Relaxed surfaces of Cr2MoO6 (Pbcn)

Miller indices refer to the conventional cell with roughly a = 4.5 Å, b = 16.5 Å, c = 4.9 Å. A slab's termination, or an adsorbate's site, needn't be the most stable one. Unless it was free, the lattice is the bulk crystal's, which may come from another functional.

A (130) slab with H added as an adsorbate (24 Cr, 1 H, 12 Mo and 72 O atoms, net moment 73 μB), relaxed in r2SCAN+U with the first 36 atoms held:
109
Lattice="4.9725 0 0 0 21.2598 0 0 0 23.9672" pbc="T T F"
O 2.259 9.348 6.036
O 0.216 19.979 6.037
O 0.274 5.717 6.084
O 2.205 16.346 6.084
O 2.159 2.204 6.172
O 0.321 12.834 6.172
O 4.589 3.161 6.836
Cr 3.768 4.98 6.812
O 2.89 6.767 6.758
O 4.52 10.226 6.809
O 2.863 13.79 6.836
Cr 3.683 15.609 6.812
O 4.561 17.397 6.758
O 2.933 20.857 6.808
Cr 3.707 1.375 6.943
Cr 3.746 12.004 6.943
Mo 3.501 8.515 6.984
Mo 3.949 19.144 6.985
O 0.31 8.02 7.488
O 2.168 18.648 7.491
O 1.966 4.428 7.619
Cr 1.131 6.22 7.64
O 0.513 15.057 7.62
Cr 1.348 16.848 7.641
O 0.436 0.886 7.683
Mo 1.262 2.706 7.661
Cr 1.151 9.799 7.747
O 2.045 11.515 7.684
Mo 1.217 13.335 7.661
Cr 1.329 20.429 7.746
O 2.861 1.91 8.527
O 4.47 5.471 8.493
O 4.591 12.54 8.528
O 2.981 16.1 8.494
O 2.798 8.932 8.574
O 4.655 19.562 8.575
O 0.462 2.914 9.473
O 2.106 6.462 9.481
O 0.366 10.035 9.544
O 2.032 13.543 9.481
O 0.37 17.095 9.476
O 2.108 20.668 9.552
Cr 3.772 2.165 10.232
Mo 3.679 5.701 10.234
Mo 3.778 16.327 10.237
O 2.946 3.97 10.325
O 4.529 7.474 10.292
Cr 3.713 9.238 10.332
Cr 3.685 12.798 10.257
O 4.522 14.602 10.328
O 2.921 18.106 10.292
Cr 3.733 19.875 10.336
O 4.63 0.39 10.405
O 2.823 11.016 10.409
O 2.067 1.618 11.146
O 0.343 5.193 11.072
Cr 1.23 6.976 11.145
O 0.435 12.244 11.142
O 2.134 15.83 11.063
Cr 1.246 17.612 11.141
Cr 1.24 3.417 11.201
O 2.04 8.741 11.185
Mo 1.179 10.522 11.236
Cr 1.272 14.051 11.211
O 0.437 19.378 11.192
Mo 1.292 21.154 11.255
O 4.574 2.654 11.943
O 2.849 6.175 11.93
O 4.593 16.811 11.927
O 4.588 9.75 11.996
O 2.924 13.302 11.988
O 2.86 20.395 12.009
O 0.293 7.261 12.905
O 0.368 14.302 12.941
O 2.161 17.92 12.897
O 0.484 0.128 12.992
O 2.082 3.69 12.964
O 1.974 10.744 12.978
Mo 3.712 2.848 13.655
Cr 3.601 6.417 13.729
Cr 3.807 17.048 13.723
Cr 3.606 9.993 13.829
Mo 3.738 13.509 13.808
O 2.913 15.329 13.785
O 2.97 1.182 13.928
O 4.454 4.675 13.852
O 4.441 11.784 13.852
Cr 3.821 20.631 13.866
O 2.77 8.192 13.977
O 4.643 18.829 13.983
Mo 0.992 7.689 14.495
Cr 1.21 14.843 14.525
Mo 1.455 18.337 14.488
Cr 1.214 4.178 14.556
O 2.095 13.053 14.633
Cr 1.169 0.642 14.691
O 0.396 2.426 14.69
O 2.009 5.987 14.702
O 0.391 9.441 14.717
Cr 1.27 11.235 14.66
O 0.435 16.618 14.661
O 2.063 20.075 14.731
O 4.637 14.012 15.295
O 4.711 6.866 15.447
O 2.748 10.493 15.387
O 2.693 17.491 15.432
O 4.684 21.108 15.412
O 2.743 3.402 15.493
H 3.283 4.048 15.96

A (130) slab with H added as an adsorbate (24 Cr, 1 H, 12 Mo and 72 O atoms, net moment 73 μB), relaxed in r2SCAN+U with the first 36 atoms held:
109
Lattice="4.9725 0 0 0 21.2598 0 0 0 23.9672" pbc="T T F"
O 2.259 9.348 6.036
O 0.216 19.979 6.037
O 0.274 5.717 6.084
O 2.205 16.346 6.084
O 2.159 2.204 6.172
O 0.321 12.834 6.172
O 4.589 3.161 6.836
Cr 3.768 4.98 6.812
O 2.89 6.767 6.758
O 4.52 10.226 6.809
O 2.863 13.79 6.836
Cr 3.683 15.609 6.812
O 4.561 17.397 6.758
O 2.933 20.857 6.808
Cr 3.707 1.375 6.943
Cr 3.746 12.004 6.943
Mo 3.501 8.515 6.984
Mo 3.949 19.144 6.985
O 0.31 8.02 7.488
O 2.168 18.648 7.491
O 1.966 4.428 7.619
Cr 1.131 6.22 7.64
O 0.513 15.057 7.62
Cr 1.348 16.848 7.641
O 0.436 0.886 7.683
Mo 1.262 2.706 7.661
Cr 1.151 9.799 7.747
O 2.045 11.515 7.684
Mo 1.217 13.335 7.661
Cr 1.329 20.429 7.746
O 2.861 1.91 8.527
O 4.47 5.471 8.493
O 4.591 12.54 8.528
O 2.981 16.1 8.494
O 2.798 8.932 8.574
O 4.655 19.562 8.575
O 0.46 2.911 9.491
O 2.112 6.455 9.487
O 0.321 10.056 9.504
O 2.02 13.555 9.488
O 0.361 17.088 9.489
O 2.114 20.663 9.548
Mo 3.665 5.696 10.242
Mo 3.762 16.328 10.243
Cr 3.78 2.173 10.26
O 2.941 3.953 10.316
O 4.536 7.478 10.319
Cr 3.701 9.226 10.312
Cr 3.676 12.81 10.254
O 4.51 14.601 10.341
O 2.913 18.099 10.303
Cr 3.742 19.866 10.34
O 4.635 0.381 10.413
O 2.809 11.038 10.389
O 0.355 5.201 11.074
O 1.998 8.768 11.103
O 0.415 12.253 11.119
O 2.124 15.82 11.078
O 2.054 1.614 11.156
Cr 1.227 3.438 11.222
Cr 1.233 6.976 11.211
Mo 1.168 10.521 11.163
Cr 1.244 14.039 11.227
Cr 1.233 17.604 11.156
O 0.437 19.371 11.197
Mo 1.309 21.161 11.237
O 2.889 6.117 11.914
O 4.557 9.8 11.949
O 4.581 16.795 11.944
O 4.546 2.68 11.999
O 2.904 13.274 12.009
O 2.867 20.38 12.004
O 2.152 17.9 12.912
O 0.511 0.122 12.983
O 2.165 3.713 12.961
O 0.462 7.316 12.976
O 1.875 10.725 12.958
O 0.313 14.225 12.97
O 2.941 8.134 13.425
Cr 3.801 6.454 13.678
Cr 3.548 9.896 13.669
Cr 3.792 17.015 13.742
Mo 3.768 2.913 13.822
O 4.622 4.709 13.798
Mo 3.638 13.473 13.84
O 2.859 15.284 13.819
Cr 3.853 20.641 13.841
O 3.043 1.184 13.881
O 4.331 11.715 13.952
O 4.635 18.798 14.011
Cr 1.346 4.298 14.546
Mo 1.373 7.946 14.524
Cr 1.144 14.78 14.547
Mo 1.448 18.332 14.497
O 0.455 2.471 14.645
Cr 1.09 11.046 14.623
Cr 1.227 0.631 14.654
O 2.107 6.151 14.743
O 0.09 9.426 14.717
O 2.025 12.929 14.666
O 0.425 16.575 14.66
O 2.088 20.067 14.705
O 2.356 9.693 15.224
O 2.884 3.447 15.311
O 4.568 13.968 15.317
O 4.726 6.903 15.418
O 2.667 17.471 15.449
O 4.731 21.134 15.392
H 4.184 7.483 15.966

A (130) slab with H added as an adsorbate (24 Cr, 1 H, 12 Mo and 72 O atoms, net moment 73 μB), relaxed in r2SCAN+U with the first 36 atoms held:
109
Lattice="4.9725 0 0 0 21.2598 0 0 0 23.9672" pbc="T T F"
O 2.259 9.348 6.036
O 0.216 19.979 6.037
O 0.274 5.717 6.084
O 2.205 16.346 6.084
O 2.159 2.204 6.172
O 0.321 12.834 6.172
O 4.589 3.161 6.836
Cr 3.768 4.98 6.812
O 2.89 6.767 6.758
O 4.52 10.226 6.809
O 2.863 13.79 6.836
Cr 3.683 15.609 6.812
O 4.561 17.397 6.758
O 2.933 20.857 6.808
Cr 3.707 1.375 6.943
Cr 3.746 12.004 6.943
Mo 3.501 8.515 6.984
Mo 3.949 19.144 6.985
O 0.31 8.02 7.488
O 2.168 18.648 7.491
O 1.966 4.428 7.619
Cr 1.131 6.22 7.64
O 0.513 15.057 7.62
Cr 1.348 16.848 7.641
O 0.436 0.886 7.683
Mo 1.262 2.706 7.661
Cr 1.151 9.799 7.747
O 2.045 11.515 7.684
Mo 1.217 13.335 7.661
Cr 1.329 20.429 7.746
O 2.861 1.91 8.527
O 4.47 5.471 8.493
O 4.591 12.54 8.528
O 2.981 16.1 8.494
O 2.798 8.932 8.574
O 4.655 19.562 8.575
O 0.464 2.916 9.487
O 2.135 6.459 9.507
O 0.323 10.036 9.512
O 2.012 13.553 9.482
O 0.359 17.09 9.483
O 2.117 20.663 9.542
Mo 3.761 16.327 10.239
Cr 3.784 2.177 10.254
O 2.956 3.965 10.327
Mo 3.689 5.717 10.251
O 4.56 7.475 10.333
Cr 3.692 9.225 10.324
Cr 3.663 12.801 10.251
O 4.499 14.601 10.331
O 2.911 18.103 10.296
Cr 3.742 19.865 10.334
O 4.637 0.385 10.409
O 2.793 11.028 10.394
O 2.062 1.611 11.143
O 0.381 5.197 11.08
O 0.404 12.255 11.118
O 2.119 15.825 11.067
Cr 1.233 17.607 11.146
Cr 1.243 3.436 11.206
O 2.016 8.767 11.16
Mo 1.143 10.517 11.181
Cr 1.235 14.045 11.216
O 0.439 19.373 11.186
Mo 1.311 21.158 11.227
Cr 1.262 6.971 11.254
O 4.579 16.802 11.937
O 4.564 2.675 11.996
O 2.935 6.145 11.962
O 4.531 9.786 11.965
O 2.887 13.298 11.989
O 2.869 20.377 11.996
O 2.192 3.676 12.942
O 2.145 17.903 12.905
O 0.519 0.108 12.976
O 0.495 7.325 12.989
O 1.821 10.756 12.96
O 0.306 14.265 12.957
Cr 3.884 6.479 13.683
O 2.896 8.121 13.705
Cr 3.479 9.934 13.699
Cr 3.786 17.032 13.73
Mo 3.78 2.878 13.8
O 4.646 4.694 13.838
Mo 3.638 13.515 13.816
O 2.841 15.317 13.797
Cr 3.86 20.624 13.827
O 3.048 1.163 13.855
O 4.27 11.767 13.88
O 4.637 18.803 13.988
Cr 1.355 4.166 14.531
Cr 1.136 14.807 14.545
Mo 1.445 18.325 14.495
O 0.458 2.411 14.627
Cr 1.067 11.169 14.622
Cr 1.241 0.588 14.65
Mo 1.206 8.077 14.668
O 0.03 9.584 14.734
O 2.012 12.995 14.659
O 0.412 16.598 14.668
O 2.101 20.058 14.705
O 2.304 5.928 14.848
O 2.901 3.361 15.323
O 2.33 9.901 15.281
O 4.561 13.991 15.308
O 2.672 17.47 15.441
O 4.735 21.11 15.383
O 0.016 7.033 15.471
H 2.735 5.816 15.71

A (130) slab with H added as an adsorbate (24 Cr, 1 H, 12 Mo and 72 O atoms, net moment 73 μB), relaxed in r2SCAN+U with the first 36 atoms held:
109
Lattice="4.9725 0 0 0 21.2598 0 0 0 23.9672" pbc="T T F"
O 2.259 9.348 6.036
O 0.216 19.979 6.037
O 0.274 5.717 6.084
O 2.205 16.346 6.084
O 2.159 2.204 6.172
O 0.321 12.834 6.172
O 4.589 3.161 6.836
Cr 3.768 4.98 6.812
O 2.89 6.767 6.758
O 4.52 10.226 6.809
O 2.863 13.79 6.836
Cr 3.683 15.609 6.812
O 4.561 17.397 6.758
O 2.933 20.857 6.808
Cr 3.707 1.375 6.943
Cr 3.746 12.004 6.943
Mo 3.501 8.515 6.984
Mo 3.949 19.144 6.985
O 0.31 8.02 7.488
O 2.168 18.648 7.491
O 1.966 4.428 7.619
Cr 1.131 6.22 7.64
O 0.513 15.057 7.62
Cr 1.348 16.848 7.641
O 0.436 0.886 7.683
Mo 1.262 2.706 7.661
Cr 1.151 9.799 7.747
O 2.045 11.515 7.684
Mo 1.217 13.335 7.661
Cr 1.329 20.429 7.746
O 2.861 1.91 8.527
O 4.47 5.471 8.493
O 4.591 12.54 8.528
O 2.981 16.1 8.494
O 2.798 8.932 8.574
O 4.655 19.562 8.575
O 0.444 2.916 9.48
O 2.109 6.46 9.475
O 0.365 10.03 9.541
O 2.03 13.543 9.473
O 0.371 17.095 9.492
O 2.121 20.666 9.535
Cr 3.759 2.166 10.249
Mo 3.678 5.702 10.234
Mo 3.793 16.336 10.248
O 2.926 3.97 10.328
O 4.529 7.47 10.291
Cr 3.711 9.239 10.332
Cr 3.678 12.803 10.254
O 4.515 14.6 10.321
O 2.913 18.107 10.295
Cr 3.736 19.855 10.33
O 4.625 0.396 10.399
O 2.821 11.013 10.403
O 2.041 1.621 11.131
O 0.346 5.195 11.063
Cr 1.237 6.983 11.141
O 0.43 12.241 11.13
O 2.135 15.827 11.07
Cr 1.218 3.417 11.198
O 2.041 8.741 11.183
Mo 1.174 10.533 11.23
Cr 1.269 14.056 11.204
Cr 1.261 17.596 11.208
O 0.441 19.383 11.183
Mo 1.287 21.137 11.211
O 2.859 6.179 11.931
O 4.572 16.819 11.942
O 4.522 2.676 11.991
O 4.587 9.751 11.991
O 2.911 13.301 11.975
O 2.877 20.399 11.988
O 2.121 3.676 12.941
O 0.319 7.29 12.896
O 0.351 14.281 12.917
O 2.161 17.966 12.916
O 0.504 0.127 12.97
O 1.969 10.746 12.971
Cr 3.641 6.434 13.722
Cr 3.76 17.092 13.741
O 3.015 1.172 13.836
Mo 3.751 2.931 13.778
O 4.555 4.71 13.778
Cr 3.601 10.02 13.826
O 4.433 11.787 13.846
Mo 3.72 13.533 13.807
O 2.902 15.336 13.793
Cr 3.789 20.612 13.751
O 2.797 8.192 13.98
O 4.607 18.872 14.002
Cr 1.296 4.217 14.533
Mo 1.017 7.724 14.486
Cr 1.184 14.849 14.491
Cr 1.292 0.625 14.577
O 0.401 2.428 14.647
Cr 1.259 11.254 14.647
O 2.086 13.04 14.62
O 0.401 16.566 14.635
Mo 1.407 18.316 14.592
O 2.05 5.988 14.665
O 0.382 9.448 14.712
O 2.156 20.182 14.69
O 2.833 3.374 15.292
O 4.627 13.999 15.293
O 4.762 6.856 15.428
O 2.727 10.487 15.381
O 2.695 17.55 15.525
O 4.728 21.112 15.473
H 4.207 0.49 15.973

A (130) slab with H added as an adsorbate (24 Cr, 1 H, 12 Mo and 72 O atoms, net moment 73 μB), relaxed in r2SCAN+U with the first 36 atoms held:
109
Lattice="4.9725 0 0 0 21.2598 0 0 0 23.9672" pbc="T T F"
O 2.259 9.348 6.036
O 0.216 19.979 6.037
O 0.274 5.717 6.084
O 2.205 16.346 6.084
O 2.159 2.204 6.172
O 0.321 12.834 6.172
O 4.589 3.161 6.836
Cr 3.768 4.98 6.812
O 2.89 6.767 6.758
O 4.52 10.226 6.809
O 2.863 13.79 6.836
Cr 3.683 15.609 6.812
O 4.561 17.397 6.758
O 2.933 20.857 6.808
Cr 3.707 1.375 6.943
Cr 3.746 12.004 6.943
Mo 3.501 8.515 6.984
Mo 3.949 19.144 6.985
O 0.31 8.02 7.488
O 2.168 18.648 7.491
O 1.966 4.428 7.619
Cr 1.131 6.22 7.64
O 0.513 15.057 7.62
Cr 1.348 16.848 7.641
O 0.436 0.886 7.683
Mo 1.262 2.706 7.661
Cr 1.151 9.799 7.747
O 2.045 11.515 7.684
Mo 1.217 13.335 7.661
Cr 1.329 20.429 7.746
O 2.861 1.91 8.527
O 4.47 5.471 8.493
O 4.591 12.54 8.528
O 2.981 16.1 8.494
O 2.798 8.932 8.574
O 4.655 19.562 8.575
O 0.447 2.909 9.472
O 2.109 6.466 9.472
O 0.375 10.04 9.543
O 2.039 13.542 9.48
O 0.369 17.093 9.473
O 2.107 20.667 9.55
Mo 3.671 5.699 10.238
Mo 3.78 16.315 10.234
Cr 3.77 2.184 10.252
O 2.934 3.973 10.325
O 4.543 7.479 10.28
Cr 3.726 9.237 10.328
Cr 3.692 12.791 10.258
O 4.529 14.602 10.328
O 2.919 18.103 10.283
Cr 3.734 19.855 10.336
O 4.623 0.386 10.404
O 2.835 11.019 10.405
O 2.037 1.605 11.144
O 0.346 5.203 11.061
Cr 1.237 6.979 11.138
O 0.443 12.246 11.142
O 2.137 15.83 11.061
Cr 1.245 17.608 11.13
Cr 1.203 3.431 11.232
O 2.05 8.746 11.179
Mo 1.194 10.519 11.235
Cr 1.28 14.044 11.212
O 0.436 19.372 11.179
Mo 1.283 21.167 11.214
O 2.872 6.196 11.923
O 4.592 16.815 11.925
O 4.527 2.681 11.969
O 4.602 9.754 11.995
O 2.933 13.305 11.991
O 2.856 20.368 12.001
O 2.085 3.763 12.92
O 0.33 7.279 12.899
O 0.376 14.313 12.94
O 2.162 17.911 12.887
O 0.438 0.104 12.974
O 1.999 10.747 12.973
Cr 3.654 6.423 13.725
Cr 3.81 17.048 13.719
O 2.935 1.094 13.841
Mo 3.738 2.945 13.792
O 4.573 4.729 13.826
Cr 3.635 9.993 13.829
O 4.469 11.795 13.849
Mo 3.754 13.504 13.808
O 2.924 15.337 13.789
Cr 3.769 20.637 13.772
O 2.814 8.21 13.977
O 4.641 18.843 13.994
Mo 1.036 7.692 14.49
Cr 1.224 14.841 14.522
Mo 1.451 18.324 14.47
Cr 1.233 0.676 14.569
Cr 1.309 4.195 14.56
O 2.109 13.061 14.632
O 0.452 2.419 14.658
O 2.06 6.007 14.694
O 0.424 9.452 14.708
Cr 1.297 11.228 14.656
O 0.44 16.623 14.66
O 2.033 20.083 14.713
O 2.843 3.315 15.328
O 4.646 14.018 15.296
O 4.754 6.894 15.446
O 2.781 10.509 15.385
O 2.693 17.515 15.438
O 4.656 21.131 15.488
H 4.127 0.549 15.924

A (130) slab with H added as an adsorbate (24 Cr, 1 H, 12 Mo and 72 O atoms, net moment 73 μB), relaxed in r2SCAN+U with the first 36 atoms held:
109
Lattice="4.9725 0 0 0 21.2598 0 0 0 23.9672" pbc="T T F"
O 2.259 9.348 6.036
O 0.216 19.979 6.037
O 0.274 5.717 6.084
O 2.205 16.346 6.084
O 2.159 2.204 6.172
O 0.321 12.834 6.172
O 4.589 3.161 6.836
Cr 3.768 4.98 6.812
O 2.89 6.767 6.758
O 4.52 10.226 6.809
O 2.863 13.79 6.836
Cr 3.683 15.609 6.812
O 4.561 17.397 6.758
O 2.933 20.857 6.808
Cr 3.707 1.375 6.943
Cr 3.746 12.004 6.943
Mo 3.501 8.515 6.984
Mo 3.949 19.144 6.985
O 0.31 8.02 7.488
O 2.168 18.648 7.491
O 1.966 4.428 7.619
Cr 1.131 6.22 7.64
O 0.513 15.057 7.62
Cr 1.348 16.848 7.641
O 0.436 0.886 7.683
Mo 1.262 2.706 7.661
Cr 1.151 9.799 7.747
O 2.045 11.515 7.684
Mo 1.217 13.335 7.661
Cr 1.329 20.429 7.746
O 2.861 1.91 8.527
O 4.47 5.471 8.493
O 4.591 12.54 8.528
O 2.981 16.1 8.494
O 2.798 8.932 8.574
O 4.655 19.562 8.575
O 0.438 2.922 9.48
O 2.105 6.472 9.478
O 0.367 10.036 9.545
O 2.034 13.545 9.483
O 0.37 17.092 9.479
O 2.128 20.642 9.533
Mo 3.67 5.689 10.227
Mo 3.77 16.34 10.231
O 4.579 0.398 10.336
Cr 3.75 2.135 10.251
O 2.91 3.983 10.33
O 4.522 7.475 10.292
Cr 3.713 9.237 10.333
Cr 3.687 12.808 10.257
O 4.525 14.602 10.33
O 2.926 18.091 10.298
Cr 3.751 19.879 10.33
O 2.823 11.021 10.41
O 2.039 1.637 11.135
O 0.337 5.2 11.066
Cr 1.228 6.982 11.14
O 0.437 12.248 11.143
O 2.132 15.826 11.067
Cr 1.241 17.611 11.141
Cr 1.203 3.412 11.185
O 2.039 8.746 11.185
Mo 1.18 10.528 11.229
Cr 1.269 14.06 11.207
O 0.446 19.372 11.215
Mo 1.289 21.151 11.221
O 2.849 6.179 11.934
O 4.595 16.81 11.939
O 4.5 2.679 12.009
O 4.589 9.756 11.996
O 2.927 13.312 11.996
O 2.909 20.352 12.01
O 2.092 3.671 12.949
O 0.303 7.285 12.899
O 0.367 14.31 12.943
O 2.158 17.911 12.898
O 0.402 0.147 13.02
O 1.978 10.751 12.979
Cr 3.622 6.428 13.718
Cr 3.808 17.058 13.717
Cr 3.764 20.634 13.74
Mo 3.707 2.922 13.764
O 4.521 4.696 13.791
Cr 3.607 10.005 13.825
Mo 3.742 13.515 13.801
O 2.917 15.344 13.805
O 2.951 1.149 13.87
O 4.444 11.792 13.852
O 2.788 8.195 13.984
O 4.63 18.857 13.999
Cr 1.264 4.206 14.545
Mo 1.004 7.71 14.487
Cr 1.212 14.843 14.526
Mo 1.443 18.329 14.475
Cr 1.21 0.646 14.603
O 2.095 13.063 14.636
O 0.361 2.423 14.672
O 2.028 5.983 14.664
O 0.394 9.45 14.715
Cr 1.274 11.246 14.656
O 0.436 16.633 14.667
O 2.019 20.103 14.714
O 2.796 3.361 15.297
O 4.637 14.019 15.296
O 4.744 6.862 15.435
O 2.748 10.5 15.386
O 2.685 17.545 15.453
O 4.649 21.124 15.512
H 4.124 0.532 15.966

A (130) slab (24 Cr, 12 Mo and 72 O atoms, net moment 72 μB), relaxed in r2SCAN+U with the first 36 atoms held:
108
Lattice="4.9725 0 0 0 21.2598 0 0 0 23.9672" pbc="T T F"
O 2.259 9.348 6.036
O 0.216 19.979 6.037
O 0.274 5.717 6.084
O 2.205 16.346 6.084
O 2.159 2.204 6.172
O 0.321 12.834 6.172
O 4.589 3.161 6.836
Cr 3.768 4.98 6.812
O 2.89 6.767 6.758
O 4.52 10.226 6.809
O 2.863 13.79 6.836
Cr 3.683 15.609 6.812
O 4.561 17.397 6.758
O 2.933 20.857 6.808
Cr 3.707 1.375 6.943
Cr 3.746 12.004 6.943
Mo 3.501 8.515 6.984
Mo 3.949 19.144 6.985
O 0.31 8.02 7.488
O 2.168 18.648 7.491
O 1.966 4.428 7.619
Cr 1.131 6.22 7.64
O 0.513 15.057 7.62
Cr 1.348 16.848 7.641
O 0.436 0.886 7.683
Mo 1.262 2.706 7.661
Cr 1.151 9.799 7.747
O 2.045 11.515 7.684
Mo 1.217 13.335 7.661
Cr 1.329 20.429 7.746
O 2.861 1.91 8.527
O 4.47 5.471 8.493
O 4.591 12.54 8.528
O 2.981 16.1 8.494
O 2.798 8.932 8.574
O 4.655 19.562 8.575
O 0.444 2.914 9.479
O 2.107 6.464 9.474
O 0.369 10.037 9.542
O 2.036 13.543 9.48
O 0.372 17.094 9.474
O 2.11 20.667 9.542
Mo 3.671 5.695 10.234
Mo 3.781 16.324 10.235
Cr 3.764 2.168 10.256
O 2.926 3.972 10.327
O 4.53 7.475 10.286
Cr 3.717 9.238 10.33
Cr 3.688 12.798 10.257
O 4.526 14.602 10.327
O 2.922 18.104 10.286
Cr 3.735 19.868 10.329
O 4.624 0.389 10.405
O 2.828 11.019 10.405
O 2.041 1.617 11.14
O 0.342 5.201 11.062
Cr 1.231 6.981 11.138
O 0.439 12.247 11.141
O 2.137 15.831 11.062
Cr 1.248 17.611 11.137
Cr 1.203 3.422 11.21
O 2.043 8.745 11.181
Mo 1.184 10.525 11.233
Cr 1.277 14.052 11.21
O 0.436 19.375 11.181
Mo 1.295 21.155 11.232
O 2.856 6.182 11.925
O 4.596 16.812 11.925
O 4.523 2.676 11.987
O 4.593 9.755 11.993
O 2.93 13.306 11.988
O 2.859 20.385 11.993
O 2.105 3.679 12.939
O 0.312 7.287 12.893
O 0.375 14.31 12.94
O 2.168 17.917 12.893
O 0.496 0.119 12.973
O 1.984 10.749 12.974
Cr 3.637 6.422 13.72
Cr 3.815 17.051 13.72
O 3 1.162 13.849
Mo 3.705 2.884 13.805
O 4.53 4.705 13.785
Cr 3.617 10.002 13.827
O 4.452 11.793 13.849
Mo 3.747 13.514 13.806
O 2.921 15.335 13.784
Cr 3.835 20.631 13.826
O 2.798 8.201 13.978
O 4.654 18.831 13.978
Cr 1.26 4.215 14.524
Mo 1.016 7.705 14.483
Cr 1.219 14.845 14.524
Mo 1.464 18.335 14.483
O 0.378 2.429 14.63
O 2.102 13.06 14.631
Cr 1.198 0.61 14.655
O 2.034 5.994 14.659
O 0.404 9.453 14.709
Cr 1.282 11.24 14.655
O 0.446 16.624 14.66
O 2.076 20.082 14.709
O 2.809 3.387 15.294
O 4.643 14.018 15.295
O 4.747 6.871 15.43
O 2.76 10.503 15.384
O 2.706 17.501 15.43
O 4.693 21.133 15.383
